Relaxed structures: amorphous SiO2/HfO2 with an oxide layer of 50% Ba and 50% Ho

Each slab has the added oxide between SiO2 below and HfO2 above. Learned potentials melted, quenched and relaxed it. DFT then relaxed only its middle, for up to 12 steps.

A slab (Ba4Hf24Ho4O106Si24), relaxed in r2SCAN:
162
Lattice="10.5 0 0 0 10.5 0 0 0 29" pbc="T T F"
O 6.786 10.088 5.065
O 1.712 0.873 5.193
O 9.535 0.22 5.27
O 4.285 0.281 5.258
O 4.627 8.132 5.324
O 7.779 2.079 5.624
O 3.583 2.873 5.617
O 4.343 5.45 5.572
O 2.183 6.984 5.639
Si 5.308 9.598 5.675
Si 8.001 0.454 5.803
Si 3.167 1.306 5.825
O 9.868 6.897 5.949
Si 0.483 0.132 6.005
Si 3.774 6.914 6.036
O 8.024 4.979 6.216
O 0.832 9.074 6.278
Si 4.42 4.039 6.399
Si 0.841 7.464 6.427
Si 7.532 3.424 6.548
O 5.934 3.531 6.606
Si 8.569 6.41 6.838
O 7.524 7.674 7.08
O 5.565 9.463 7.272
O 7.997 10.326 7.332
O 3.092 1.121 7.431
O 0.487 0.898 7.451
O 3.866 6.94 7.68
Si 7.041 9.083 7.834
O 8.294 2.97 7.899
O 3.903 4.361 7.914
O 1.005 6.893 7.951
O 9.058 6.115 8.349
Si 1.804 0.98 8.396
Si 3.947 5.738 8.787
O 10.415 4.203 9.122
Si 10.323 6.899 9.11
O 1.992 10.14 9.243
O 1.807 2.293 9.311
Si 8.876 3.606 9.257
O 6.75 8.598 9.362
O 5.391 6.142 9.469
O 9.703 8.372 9.508
O 2.829 5.627 9.916
Si 0.728 3.19 10.113
O 9.708 2.35 10.207
O 7.755 4.136 10.244
Si 6.141 7.346 10.267
O 5.338 2.944 10.47
O 0.451 6.38 10.508
O 8.719 0.04 10.807
O 2.471 8.071 10.816
Si 2.062 9.631 10.801
Si 9.611 9.176 10.936
Si 2.016 6.514 11.057
O 7.382 6.682 11.061
Ho 3.523 2.288 11.309
Si 6.633 3.413 11.272
O 1.494 3.428 11.444
O 5.149 7.939 11.405
O 0.551 9.726 11.357
Si 9.027 1.49 11.494
O 2.943 0.202 11.604
O 7.524 2.08 11.698
O 8.915 8.391 12.159
O 2.312 5.89 12.479
Si 7.996 7.073 12.518
O 6.234 4.202 12.623
O 9.855 1.57 12.809
Si 5.304 8.382 12.973
O 5.36 9.971 13.131
O 8.726 5.881 13.239
O 3.885 2.556 13.335
O 6.79 7.765 13.446
O 0.826 7.839 13.521
Ba 7.563 0.148 13.69
Ba 1.476 3.611 13.987
O 4.174 7.923 14.017
Ba 3.091 0.014 14.324
Hf 5.264 3.795 14.351
Ho 2.492 6.714 14.483
O 10.166 10.109 14.625
Si 0.067 8.538 14.737
O 3.731 4.856 14.893
O 6.011 2 15.132
O 9.541 3.249 15.062
Ho 8.993 5.439 15.27
O 9.306 7.744 15.381
Hf 9.928 1.421 15.595
O 6.694 4.918 15.639
O 1.459 8.518 15.75
O 0.833 5.481 15.829
O 1.413 1.463 15.885
O 8.162 0.48 16.388
Ba 7.062 8.565 16.703
Hf 6.683 1.779 16.954
O 8.143 6.366 17.423
O 2.968 6.822 17.419
O 5.401 3.248 17.529
O 2.981 10.266 17.517
O 10.037 1.879 17.58
O 7.991 3.271 17.58
O 2.187 3.36 17.745
Hf 6.758 4.821 17.651
Hf 1.501 5.292 17.666
Hf 1.741 8.575 17.684
O 5.707 0.429 17.995
Hf 1.555 1.402 17.953
O 0.396 9.994 18.026
O 0.489 7.149 18.352
O 10.377 4.79 18.722
O 5.258 8.401 18.735
O 5.322 5.402 18.92
Ho 3.948 3.477 19.04
Hf 9.351 3.121 19.121
Hf 9.221 6.624 19.086
Hf 4.26 10.164 19.072
Hf 9.398 0.063 19.201
Hf 4.066 6.867 19.157
O 8.524 8.609 19.379
O 3.074 1.444 19.512
O 8.02 1.491 19.583
O 8.013 4.954 19.623
O 2.708 5.236 19.584
O 2.78 8.581 19.593
O 0.261 1.552 19.748
O 4.013 3.299 21.249
O 9.264 3.294 21.245
O 4.014 6.797 21.248
O 9.263 6.793 21.246
O 4.013 10.296 21.248
O 9.262 10.293 21.246
O 1.485 3.294 21.444
O 6.736 3.294 21.443
O 1.485 6.796 21.443
O 6.734 6.794 21.441
O 1.485 10.296 21.444
O 6.734 10.294 21.441
Hf 2.597 1.546 21.732
Hf 7.847 1.544 21.728
Hf 2.598 5.047 21.732
Hf 7.848 5.044 21.728
Hf 2.599 8.546 21.731
Hf 7.847 8.545 21.729
Hf 0.01 3.294 22.832
Hf 5.262 3.294 22.833
Hf 0.01 6.793 22.831
Hf 5.261 6.793 22.832
Hf 0.012 10.293 22.832
Hf 5.262 10.293 22.833
O 3.964 1.547 23.206
O 9.213 1.547 23.203
O 9.214 5.046 23.204
O 3.964 5.051 23.208
O 3.964 8.547 23.207
O 9.214 8.545 23.203
O 1.156 1.544 23.256
O 6.406 1.544 23.254
O 1.155 5.044 23.254
O 6.406 5.043 23.254
O 1.156 8.545 23.256
O 6.407 8.543 23.252

A slab (Ba4Hf24Ho4O106Si24), relaxed in r2SCAN:
162
Lattice="10.5 0 0 0 10.5 0 0 0 29" pbc="T T F"
O 10.209 9.089 5.081
O 5.078 9.391 5.146
O 7.659 10.104 5.072
O 9.969 1.146 5.169
O 5.818 1.536 5.186
O 4.571 6.675 5.262
O 2.568 8.235 5.281
O 1.618 2.688 5.432
Si 6.171 0 5.647
O 4.926 4.071 5.633
Si 9.177 10.267 5.602
O 2.42 5.132 5.673
Si 4.148 8.184 5.736
O 7.561 3.459 5.821
Si 1.2 8.951 5.795
O 1.77 10.483 5.807
Si 0.911 1.338 5.938
Si 6.017 2.934 6.025
Si 4.015 5.354 6.05
Si 1.333 4.062 6.266
O 10.188 4.301 6.273
Si 8.727 3.839 6.91
O 0.701 8.116 7.1
O 9.097 10.41 7.242
O 6.209 0.022 7.277
O 4.386 8.223 7.358
O 0.667 1.459 7.537
O 5.759 2.565 7.596
O 4.184 5.686 7.659
O 1.819 3.884 7.788
O 8.077 5.046 7.771
O 8.884 2.545 7.883
Si 9.695 1.157 8.127
Si 5.887 1.155 8.387
Si 4.749 7.035 8.419
O 6.361 6.863 8.629
Si 0.97 7.788 8.634
O 0.989 6.145 8.673
Si 1.446 4.668 9.108
Si 7.336 5.611 9.062
O 4.442 0.907 9.15
O 2.248 8.446 9.354
O 6.97 1.278 9.58
O 9.907 1.127 9.744
O 10.224 8.135 9.679
O 0.381 3.702 9.815
O 2.818 4.693 9.944
O 4.319 7.354 9.924
O 6.45 4.628 10.005
O 8.36 6.345 10.034
O 7.104 9.438 10.63
Si 3.947 0.897 10.711
Si 10.256 2.506 10.694
Si 9.542 7.129 10.797
Si 3.246 8.4 10.852
Si 6.822 0.439 10.987
O 2.929 10.152 10.985
O 3.279 2.333 11.226
O 8.838 3.168 11.153
Ho 6.246 7.655 11.207
Si 3.166 3.972 11.327
O 0.1 5.993 11.328
O 5.319 0.745 11.589
Si 6.141 4.559 11.631
O 2.178 7.457 11.738
O 4.551 4.569 11.833
O 0.545 1.948 11.94
O 4.498 8.491 11.967
Ba 0.172 9.996 11.997
O 7.882 0.941 12.145
O 8.94 7.888 12.056
O 6.576 3.18 12.328
Si 1.395 6.147 12.317
Si 8.065 2.554 12.435
O 2.104 4.638 12.381
O 6.736 5.846 12.359
O 8.716 2.92 13.825
O 0.898 6.414 13.802
Ba 8.743 5.897 14.075
Ba 2.962 1.874 14.498
O 0.746 0.373 14.671
Ho 9.806 1.867 15.333
Ba 6.163 9.507 15.528
O 7.739 7.621 15.653
Ho 1.425 5.601 15.761
Ho 1.272 9.134 15.94
O 8.333 0.531 15.958
O 2.94 3.978 15.997
O 2.735 7.421 16.047
O 3.336 10.498 16.068
O 9.877 4.215 16.154
O 10.429 7.178 16.252
Hf 8.793 7.611 17.276
O 10.031 9.419 17.532
O 10.007 2.01 17.626
O 4.652 2.102 17.647
O 7.454 2.305 17.812
Hf 8.824 3.842 17.833
O 7.438 9.237 17.828
O 2.14 2.066 17.851
Hf 3.357 3.724 17.946
O 2.11 5.603 17.905
O 7.936 5.708 17.863
Hf 3.324 7.422 17.925
Hf 8.652 0.462 17.981
O 2.066 9.205 17.953
Hf 3.477 0.393 18.066
O 4.91 6.279 18.128
O 4.661 9.002 18.066
O 10.217 4.056 19.235
O 10.16 7.322 19.17
Hf 0.796 2.108 19.334
Hf 6.029 2.256 19.268
O 4.984 4.005 19.263
Hf 6.383 5.62 19.288
Hf 0.653 9.192 19.363
Hf 6.174 9.322 19.387
Hf 0.866 5.731 19.453
O 10.091 0.418 19.599
O 4.937 0.502 19.55
O 2.137 0.427 19.808
O 7.43 0.463 19.759
O 2.185 3.845 19.797
O 7.481 3.907 19.805
O 2.243 7.403 19.812
O 7.07 7.473 19.841
O 0.988 2.178 21.463
O 6.239 2.18 21.468
O 0.994 5.681 21.466
O 6.242 5.678 21.467
O 0.991 9.182 21.466
O 6.242 9.181 21.468
O 3.517 2.18 21.665
O 8.768 2.179 21.663
O 3.521 5.678 21.664
O 8.77 5.679 21.661
O 3.52 9.18 21.664
O 8.769 9.179 21.67
Hf 2.406 0.428 21.949
Hf 7.656 3.929 21.95
Hf 2.408 7.429 21.95
Hf 7.657 0.429 21.953
Hf 2.407 3.929 21.95
Hf 7.658 7.429 21.952
Hf 4.992 2.179 23.055
Hf 10.243 2.178 23.051
Hf 4.994 5.677 23.053
Hf 10.243 5.678 23.051
Hf 4.994 9.179 23.053
Hf 10.246 9.178 23.054
O 1.042 0.43 23.423
O 6.29 0.431 23.425
O 1.039 3.928 23.421
O 6.289 3.928 23.424
O 1.041 7.43 23.422
O 6.291 7.427 23.424
O 3.849 0.429 23.476
O 9.1 0.431 23.479
O 3.847 3.929 23.479
O 9.098 3.929 23.474
O 3.85 7.43 23.476
O 9.1 7.426 23.478

A slab (Ba4Hf24Ho4O106Si24), relaxed in r2SCAN:
162
Lattice="10.5 0 0 0 10.5 0 0 0 30" pbc="T T F"
O 7.376 3.233 5.27
O 6.539 0.26 5.679
Si 7.037 1.801 6.056
O 9.09 5.178 6.171
O 6.461 5.6 6.225
Si 7.638 4.477 6.311
O 8.537 1.467 6.583
O 10.352 9.984 6.64
O 4.227 7.091 6.684
O 6.605 8.215 6.743
O 5.668 2.308 6.795
O 0.634 2.072 6.864
O 10.481 7.232 6.899
Si 6.073 9.755 6.895
O 4.453 9.65 7.032
Si 5.798 6.813 7.054
Si 9.944 0.983 7.17
O 2.06 8.692 7.166
O 3.15 3.108 7.261
O 0.946 4.693 7.272
Si 10.15 5.696 7.296
Si 0.469 8.68 7.416
Si 3.575 8.362 7.502
Si 1.544 3.213 7.602
O 7.687 3.846 7.809
Si 4.573 2.698 7.921
O 6.627 10.364 8.311
O 5.784 6.479 8.661
O 9.738 0.863 8.771
O 5.279 3.87 8.836
O 9.519 5.755 8.789
O 4.537 1.378 8.877
O 0.088 8.867 8.998
O 3.736 7.984 9.091
O 1.504 2.949 9.189
Si 6.876 3.673 9.194
Si 5.978 0.838 9.443
O 6.95 2.116 9.662
Si 4.98 7.184 9.892
Si 10.114 10.202 9.877
O 7.683 4.597 10.231
Si 9.077 5.481 10.307
O 6.006 8.213 10.571
Si 0.841 3.353 10.68
O 10.473 4.681 10.708
O 8.712 9.955 10.675
O 5.66 0.225 10.872
O 0.847 10.224 10.881
O 4.379 6.269 11.102
O 9.107 6.764 11.183
Ba 3.027 0.691 11.441
O 10.409 2.24 11.399
Ba 1.04 7.503 11.384
O 2.123 3.626 11.607
Si 5.702 9.315 11.729
Si 8.547 9.871 12.289
O 6.515 5.532 12.503
O 4.32 9.17 12.46
O 4.377 4.073 12.607
Si 4.894 5.625 12.586
O 8.454 3.516 12.703
O 7.008 9.446 12.709
Si 9.552 2.298 12.832
O 9.489 8.698 12.849
O 8.83 0.834 12.928
Si 2.888 3.595 13.085
Si 7.625 4.755 13.407
O 2.94 2.051 13.504
O 8.749 5.915 13.763
O 0.631 7.059 13.846
O 4.392 6.339 13.949
Si 9.518 7.378 13.889
O 10.466 2.544 14.114
O 2.29 4.452 14.301
O 6.972 4.173 14.748
O 8.784 8.04 15.176
Ho 1.768 1.979 15.343
Ho 2.338 6.543 15.291
Ba 6.074 8.339 15.336
O 3.375 8.453 15.675
Ba 9.541 4.328 15.907
Ho 5.305 4.585 16.128
O 3.038 0.444 16.342
O 0.279 0.46 16.345
O 3.995 2.894 16.583
O 6.94 6.127 16.673
Ho 9.712 9.092 16.749
O 0.543 6.788 16.794
O 3.895 6.063 16.886
Si 3.151 9.425 16.924
O 7.562 10.112 16.925
O 1.06 2.998 17.129
O 1.964 8.862 17.892
Hf 3.877 1.527 17.956
O 4.492 9.735 17.967
Hf 0.314 1.479 18.114
O 8.874 2.37 18.14
Hf 7.583 0.823 18.439
O 5.643 4.686 18.457
O 9.183 5.025 18.457
Hf 7.375 6.13 18.526
O 5.786 1.743 18.574
O 8.829 7.651 18.626
O 9.483 10.342 18.617
Hf 0.27 6.366 18.719
O 2.086 0.771 18.817
O 2.095 5.428 18.793
Hf 4.049 6.214 18.869
O 5.886 7.356 19.122
O 3.674 2.767 19.617
O 0.389 2.657 19.919
O 3.562 7.905 19.906
Hf 5.256 9.113 19.902
Hf 2.071 9.462 19.87
Hf 5.681 3.414 20.043
Hf 9.062 3.625 20
O 0.53 7.92 19.956
Hf 2.017 3.866 20.076
Hf 9.323 9.044 20.094
O 7.257 9.941 20.106
O 7.451 2.429 20.308
O 7.346 5.021 20.421
O 3.949 5.039 20.548
O 0.246 5.097 20.538
O 3.853 10.397 20.545
O 0.344 10.326 20.614
O 2.083 3.887 22.146
O 5.577 3.888 22.145
O 9.08 3.893 22.14
O 2.078 9.139 22.143
O 5.586 9.14 22.141
O 9.077 9.141 22.144
O 2.079 1.163 22.343
O 5.583 1.164 22.337
O 9.081 1.169 22.328
O 2.083 6.413 22.339
O 5.58 6.415 22.335
O 9.08 6.416 22.336
Hf 7.333 0.048 22.626
Hf 0.328 0.051 22.627
Hf 3.83 0.051 22.626
Hf 0.33 5.302 22.626
Hf 3.831 5.298 22.631
Hf 7.329 5.3 22.626
Hf 2.08 2.636 23.731
Hf 5.582 2.633 23.728
Hf 9.08 2.635 23.723
Hf 2.081 7.885 23.727
Hf 5.582 7.885 23.726
Hf 9.079 7.885 23.727
O 0.329 3.928 24.098
O 3.83 3.926 24.105
O 7.329 3.925 24.096
O 0.325 9.178 24.099
O 3.831 9.178 24.095
O 7.33 9.177 24.102
O 0.325 1.487 24.154
O 3.832 1.486 24.154
O 7.335 1.484 24.151
O 0.33 6.737 24.152
O 3.832 6.737 24.154
O 7.329 6.734 24.153

A slab (Ba4Hf24Ho4O106Si24), relaxed in r2SCAN:
162
Lattice="10.5 0 0 0 10.5 0 0 0 30" pbc="T T F"
O 6.931 1.698 5.419
O 6.355 4.455 5.649
O 7.755 9.486 5.643
O 8.863 3.273 5.768
O 6.727 7.056 5.918
O 9.401 7.14 6.006
Si 7.271 3.165 6.063
Si 6.895 0.259 6.221
O 5.298 10.439 6.223
O 0.881 2.665 6.256
O 4.234 6.1 6.333
Si 8.002 7.991 6.305
Si 5.842 5.8 6.464
O 1.516 6.285 6.472
O 3.029 1.208 6.841
Si 10.006 3.238 6.905
O 3.01 3.944 6.864
Si 10.464 6.344 7.012
Si 2.876 5.554 7.057
Si 2.219 2.569 7.175
Si 4.367 0.51 7.426
O 10.113 4.796 7.351
O 7.133 3.147 7.676
O 7.339 0.576 7.779
O 8.03 8.326 7.89
O 6.109 5.636 8.051
O 9.803 2.257 8.224
O 5.075 1.674 8.329
O 10.271 7.116 8.436
O 4.183 9.731 8.389
Si 6.678 1.872 8.546
O 2.779 5.827 8.657
O 1.797 2.549 8.755
Si 8.895 7.682 9.095
Si 0.369 2.828 9.429
O 5.437 7.63 9.397
Si 6.297 6.29 9.489
Si 4.695 9 9.714
O 7.892 6.61 9.827
O 0.653 4.39 9.883
O 9.255 8.929 10.036
O 7.102 2.03 10.094
Si 2.028 5.325 10.061
O 3.406 8.692 10.619
O 5.698 9.915 10.557
O 5.782 5.331 10.657
O 0.062 2.058 10.807
O 3.18 4.538 10.884
O 1.423 6.529 10.983
O 1.356 10.238 10.954
O 5.224 3.004 11.626
Si 4.657 4.528 11.613
Si 9.083 9.066 11.623
Si 0.396 0.776 11.716
Si 6.698 2.289 11.686
Si 2.6 9.486 11.728
O 9.522 0.036 12.125
O 7.577 8.898 12.111
Si 6.115 9.725 12.133
O 9.915 7.834 12.25
O 6.478 0.804 12.449
Si 0.924 7.196 12.385
O 3.324 0.177 12.549
O 7.771 3.059 12.584
O 1.961 8.403 12.741
O 4.701 5.304 12.989
O 1.043 1.25 13.127
Ba 7.1 6.353 13.102
O 5.289 8.781 13.072
O 0.837 6.226 13.625
Si 2.601 1.059 13.716
Ba 10.456 3.796 13.698
O 3.157 2.543 13.955
Ba 7.691 1.264 14.777
Ba 3.805 6.853 14.932
O 2.674 0.37 15.181
O 9.033 5.593 15.21
O 6.347 6.753 15.474
O 9.726 2.432 15.669
Hf 0.335 6.609 15.735
O 5.412 1.538 15.82
O 1.724 5.199 15.774
O 1.537 8.173 15.781
Hf 3.665 2.412 15.942
O 9.256 7.957 16.328
Hf 7.814 6.421 16.595
O 1.703 2.454 16.688
O 4.15 4.107 16.792
O 7.468 10.094 16.751
Si 0.124 2.058 16.924
Ho 1.877 9.825 16.947
O 10.443 0.463 17.298
Ho 5.475 0.045 17.406
O 3.819 9.036 17.664
Ho 1.986 4.538 17.756
O 0.247 6.09 17.783
Hf 8.847 9.256 17.79
O 3.807 1.456 17.96
O 7.202 5.125 18.038
O 10.421 3.055 18.229
O 6.789 1.706 18.391
Ho 5.648 3.575 18.382
O 7.628 7.663 18.385
O 0.244 8.677 18.676
O 3.255 6.622 18.861
O 3.535 3.689 19.355
Hf 3.735 8.623 19.584
Hf 0.143 6.622 19.704
O 5.31 10.141 19.679
O 8.862 10.258 19.736
Hf 7.358 6.217 19.839
O 2.257 10.289 19.762
Hf 3.439 1.634 19.918
O 1.333 5.006 20.045
O 9.129 5.146 19.982
Hf 7.088 0.89 20.105
Hf 10.328 3.475 20.125
O 5.711 5 20.087
Hf 3.792 5.459 20.3
Hf 0.333 9.711 20.346
O 5.333 2.176 20.573
O 1.594 2.323 20.587
O 8.703 2.349 20.614
O 5.103 7.468 20.57
O 8.993 7.602 20.607
O 1.619 7.932 20.626
O 0.021 0.994 22.207
O 3.523 1 22.21
O 7.026 1.001 22.209
O 0.026 6.244 22.205
O 3.517 6.249 22.207
O 7.024 6.251 22.205
O 0.023 3.52 22.401
O 3.524 3.525 22.398
O 7.023 3.527 22.396
O 0.025 8.771 22.398
O 3.523 8.775 22.399
O 7.023 8.777 22.396
Hf 1.773 2.406 22.69
Hf 5.273 2.41 22.691
Hf 8.772 2.407 22.692
Hf 1.772 7.655 22.691
Hf 5.271 7.661 22.688
Hf 8.772 7.658 22.686
Hf 0.023 4.992 23.79
Hf 3.523 4.993 23.789
Hf 7.023 4.994 23.787
Hf 0.023 10.241 23.79
Hf 3.523 10.242 23.791
Hf 7.024 10.243 23.79
O 1.771 1.032 24.162
O 5.273 1.034 24.161
O 8.774 1.034 24.166
O 1.774 3.841 24.216
O 5.274 3.844 24.216
O 8.77 3.844 24.216
O 1.77 6.282 24.166
O 5.271 6.285 24.157
O 8.772 6.285 24.157
O 1.774 9.091 24.218
O 5.274 9.093 24.217
O 8.772 9.092 24.213

A slab (Ba4Hf24Ho4O106Si24), relaxed in r2SCAN:
162
Lattice="10.5 0 0 0 10.5 0 0 0 30" pbc="T T F"
O 0.493 5.216 5.39
O 2.573 7.153 5.578
O 10.473 7.84 5.833
O 10.097 2.412 5.994
Si 1.056 6.641 6.016
O 5.292 7.533 6.098
O 3.752 9.564 6.13
O 7.954 8.522 6.243
Si 0.107 3.94 6.382
Si 3.743 7.962 6.43
O 7.368 5.939 6.458
O 5.491 1.182 6.596
Si 6.806 7.455 6.713
O 10.063 10.273 6.72
Si 9.496 8.738 6.785
O 2.925 1.389 6.869
Si 4.159 0.345 7.022
O 8.011 1.134 7.13
Si 9.605 1.288 7.102
O 1.523 3.655 7.086
O 6.892 3.44 7.25
O 9.396 4.462 7.32
Si 6.64 1.864 7.527
Si 7.82 4.749 7.483
O 1.114 6.364 7.608
Si 2.595 2.684 7.76
O 3.295 7.754 7.995
O 3.906 3.559 8.079
O 6.683 7.696 8.325
O 9.544 8.254 8.347
O 5.128 5.672 8.547
O 10.08 1.79 8.596
O 4.412 10.347 8.559
Si 2.109 6.927 8.74
O 7.615 5.301 9.002
O 6.284 1.548 9.093
O 2.072 2.208 9.196
Si 4.027 4.717 9.2
Si 6.416 6.373 9.21
O 2.716 5.623 9.516
O 1.335 7.971 9.669
Si 5.169 0.56 9.798
Si 0.624 1.827 9.843
Si 10.203 7.932 9.819
O 4.594 4.088 10.544
O 9.933 6.494 10.529
O 4.094 1.438 10.627
O 0.505 0.539 10.774
O 6.356 6.676 10.773
O 5.92 10.031 10.758
O 0.203 3.026 10.861
O 9.652 8.967 10.868
Si 4.089 2.829 11.448
Ba 7.947 3.519 11.403
O 8.29 0.466 11.452
Si 9.836 10.328 11.737
O 2.626 3.286 11.988
Si 6.997 10.087 11.993
Si 9.956 6.324 12.205
Si 0.967 3.428 12.292
Si 6.89 6.96 12.338
O 5.37 2.746 12.399
O 0.341 4.929 12.398
O 8.313 6.056 12.445
O 7.316 8.557 12.412
O 6.349 0.392 13.236
O 0.075 7.342 13.209
O 10.067 10.285 13.271
O 5.804 6.508 13.362
Ba 3.207 5.982 13.505
O 0.72 2.639 13.616
Si 6.154 1.985 13.656
O 7.559 2.73 13.693
O 5.082 2.029 14.812
O 3.217 10.467 14.796
Ho 2.554 2.091 15.006
O 3.394 4.146 15.105
O 3.581 7.821 15.068
Ba 9.627 8.749 15.217
Si 2.913 9.169 15.685
Ba 9.266 2.911 15.813
O 1.438 8.914 16.313
Ho 5.33 0.377 16.358
O 1.051 2.083 16.47
Ho 5.005 3.642 16.534
Ho 5.265 7.389 16.489
O 6.711 9.027 16.517
O 6.836 2.035 16.703
O 6.302 5.49 16.695
O 3.664 1.784 17.002
O 3.786 9.367 17.099
Hf 1.997 2.191 18.241
O 3.369 7.031 18.23
O 8.621 0.27 18.263
O 8.49 3.767 18.257
O 3.353 4.023 18.256
O 8.474 7.283 18.254
O 0.779 3.94 18.382
O 0.785 7.166 18.395
Hf 2.006 8.838 18.429
O 1.197 0.232 18.507
O 5.959 0.269 18.487
O 5.989 7.367 18.534
O 5.973 3.694 18.589
Hf 7.245 5.516 18.623
Hf 7.355 9.048 18.642
Hf 7.311 1.999 18.705
Hf 2.065 5.529 18.851
Hf 10.065 0.287 19.847
O 3.528 1.898 19.792
O 3.521 9.105 19.833
Hf 9.899 3.764 19.894
Hf 9.861 7.273 19.887
Hf 4.683 0.267 20.035
Hf 4.564 3.728 19.978
Hf 4.61 7.271 19.967
O 8.823 2.001 20.107
O 8.759 5.517 20.082
O 8.818 9.047 20.093
O 0.816 2.088 20.27
O 3.465 5.523 20.329
O 6.012 5.551 20.326
O 0.827 8.941 20.293
O 6.032 1.983 20.425
O 0.774 5.53 20.424
O 6.063 9.038 20.398
O 4.903 0.273 22.04
O 10.153 0.27 22.036
O 4.903 3.776 22.043
O 10.155 3.771 22.032
O 4.902 7.272 22.043
O 10.152 7.27 22.033
O 2.183 0.269 22.24
O 7.433 0.269 22.227
O 2.184 3.768 22.237
O 7.433 3.769 22.228
O 2.183 7.271 22.238
O 7.43 7.267 22.235
Hf 1.07 2.018 22.522
Hf 6.318 2.018 22.518
Hf 1.071 5.519 22.518
Hf 6.316 5.516 22.526
Hf 1.069 9.018 22.521
Hf 6.318 9.019 22.52
Hf 3.657 0.269 23.628
Hf 8.904 0.267 23.619
Hf 3.655 3.769 23.629
Hf 8.906 3.766 23.617
Hf 3.655 7.269 23.63
Hf 8.907 7.265 23.619
O 4.953 2.022 23.994
O 7.76 2.016 24.041
O 10.201 2.021 23.992
O 2.51 5.519 24.049
O 4.953 5.52 24.004
O 7.761 5.515 24.047
O 10.202 5.516 23.989
O 4.955 9.021 23.999
O 7.761 9.02 24.042
O 10.202 9.015 23.993
O 2.51 2.019 24.054
O 2.511 9.02 24.053

A slab (Ba4Hf24Ho4O106Si24), relaxed in r2SCAN:
162
Lattice="10.5 0 0 0 10.5 0 0 0 29" pbc="T T F"
O 1.396 0.926 5.043
O 4.021 1.155 5.085
O 2.792 8.955 5.09
O 6.609 2.054 5.239
O 0.823 3.657 5.349
Si 2.76 0.124 5.504
O 9.337 1.757 5.491
O 4.261 6.503 5.54
O 4.731 3.863 5.614
Si 0.438 2.083 5.733
Si 5.057 2.26 5.771
O 1.676 6.366 5.938
Si 2.963 7.455 5.921
Si 7.914 2.068 6.244
O 9.622 5.495 6.15
Si 0.707 5.04 6.287
Si 5.08 5.308 6.339
O 6.716 5.609 6.351
O 8.079 3.522 6.948
Si 8.201 5.135 6.92
O 2.84 0.066 7.123
O 0.707 1.94 7.315
O 7.493 1.018 7.434
O 5.08 1.998 7.384
O 3.342 8.028 7.398
O 5.368 9.921 7.698
O 1.086 4.467 7.8
O 4.499 5.243 7.868
Si 3.788 9.513 7.891
Si 6.01 0.874 8.113
O 8.447 5.785 8.377
Si 0.792 3.009 8.518
O 9.724 2.808 9.138
Si 4.614 5.872 9.388
O 5.229 7.387 9.476
O 3.728 9.534 9.528
O 5.8 1.372 9.596
O 1.666 2.39 9.738
Si 9.197 6.491 9.655
O 9.443 8.117 9.658
O 3.027 5.899 9.811
O 0.209 5.875 9.94
O 0.306 10.492 9.908
O 1.503 8.112 10.262
O 5.655 5.064 10.416
Si 4.81 8.66 10.422
Si 8.907 2.348 10.492
Si 1.657 6.481 10.456
Si 0.081 8.975 10.486
O 7.881 3.568 10.644
Si 0.993 1.259 10.771
O 8.131 6.176 10.831
O 6.125 9.59 10.809
Si 6.236 0.721 10.98
O 7.873 1.08 10.988
Si 7.142 4.904 11.157
O 10.173 2.021 11.489
O 1.982 0.68 11.848
O 4.126 8.166 11.774
O 1.818 6.249 12.021
O 5.217 1.242 12.104
O 10.484 9.035 12.094
Ho 2.341 9.157 12.502
O 7.157 4.822 12.76
Ba 8.462 10.306 13.516
Si 1.837 6.004 13.63
Si 4.662 1.156 13.702
Ba 5.38 6.363 13.679
O 3.095 4.984 13.905
O 3.768 10.278 13.87
O 0.373 5.508 14.043
Ho 8.952 4.347 14.118
O 3.722 2.422 14.222
O 2.267 7.506 14.201
O 6.089 1.156 14.414
O 8.852 2.326 14.616
O 7.422 8.26 14.755
Si 3.472 3.836 15.101
Ba 0.695 1.649 15.711
Ba 9.976 7.476 15.732
Ho 3.504 8.865 15.677
O 4.842 4.291 15.825
O 5.224 7.368 15.873
O 2.109 3.838 15.966
O 8.675 5.104 15.972
Si 6.461 8.412 16.047
Ho 7.302 1.608 16.08
O 1.666 9.78 16.174
O 8.734 10.442 16.173
O 5.539 9.797 16.253
O 7.247 8.374 17.507
O 7.092 3.195 17.597
O 10.488 3.354 17.754
O 0.049 5.934 17.848
O 3.446 5.862 17.86
O 3.488 8.633 17.868
O 10.454 8.637 17.935
O 3.51 0.625 17.989
O 0.058 0.671 18.038
O 3.496 3.355 17.997
Hf 5.179 4.574 17.999
Hf 8.756 4.633 17.99
O 6.94 5.732 17.994
O 6.954 0.565 18.088
Hf 1.772 4.506 18.108
Hf 8.822 9.914 18.194
Hf 1.715 9.82 18.267
Hf 5.155 9.941 18.336
Hf 7.019 7.145 19.423
Hf 3.494 7.157 19.41
Hf 3.494 2.024 19.485
Hf 7.03 2.076 19.486
Hf 10.472 2.078 19.48
Hf 10.483 7.214 19.454
O 5.348 3.181 19.553
O 8.725 3.196 19.589
O 5.344 8.366 19.55
O 8.653 8.381 19.624
O 1.702 3.159 19.661
O 1.752 8.336 19.672
O 1.753 5.821 19.848
O 5.175 5.844 19.845
O 8.786 5.846 19.816
O 1.781 0.628 19.923
O 8.772 0.644 19.895
O 5.216 0.665 19.955
O 3.504 1.757 21.569
O 6.994 1.757 21.569
O 10.494 1.757 21.566
O 3.502 7.005 21.567
O 6.996 7.007 21.567
O 10.499 7.008 21.566
O 3.501 4.476 21.758
O 7.003 4.477 21.759
O 10.499 4.477 21.756
O 3.498 9.727 21.767
O 6.992 9.726 21.768
O 10.494 9.728 21.77
Hf 1.75 5.591 22.044
Hf 5.251 5.593 22.044
Hf 8.75 5.591 22.046
Hf 1.746 0.339 22.051
Hf 5.246 0.344 22.056
Hf 8.743 0.34 22.053
Hf 10.497 3.004 23.15
Hf 3.498 3.005 23.151
Hf 6.998 3.006 23.153
Hf 3.497 8.252 23.156
Hf 6.993 8.251 23.157
Hf 10.495 8.251 23.156
O 1.746 1.705 23.523
O 5.247 1.709 23.532
O 8.744 1.706 23.525
O 1.746 6.952 23.522
O 5.247 6.954 23.526
O 8.747 6.954 23.524
O 1.747 4.147 23.569
O 8.751 4.149 23.575
O 5.249 4.151 23.571
O 1.746 9.394 23.578
O 5.244 9.398 23.585
O 8.742 9.395 23.58
